Relaxed structures from a DFT study of a free-standing (100) film of 3 cation layers cut from rutile (P42/mnm) SnO2; bare

They can include metastable forms, forms that only their symmetry keeps from distorting, and reference structures, such as a clean host or a free molecule. Many lattices were held, and may come from another functional. Learned potentials proposed many of the starting structures, and made any amorphous part.

A film (6 O and 3 Sn atoms), relaxed in r2SCAN+rVV10:
9
Lattice="3.2005 0 0 0 4.7479 0 0 0 20.8" pbc="T T F"
O 1.592 4.029 6.989
Sn 3.193 4.672 8.001
O 1.592 1.068 8.819
O 3.193 3.368 9.554
Sn 1.592 2.359 10.4
O 3.193 1.349 11.245
O 1.592 3.649 11.98
Sn 3.193 0.045 12.798
O 1.592 0.687 13.811
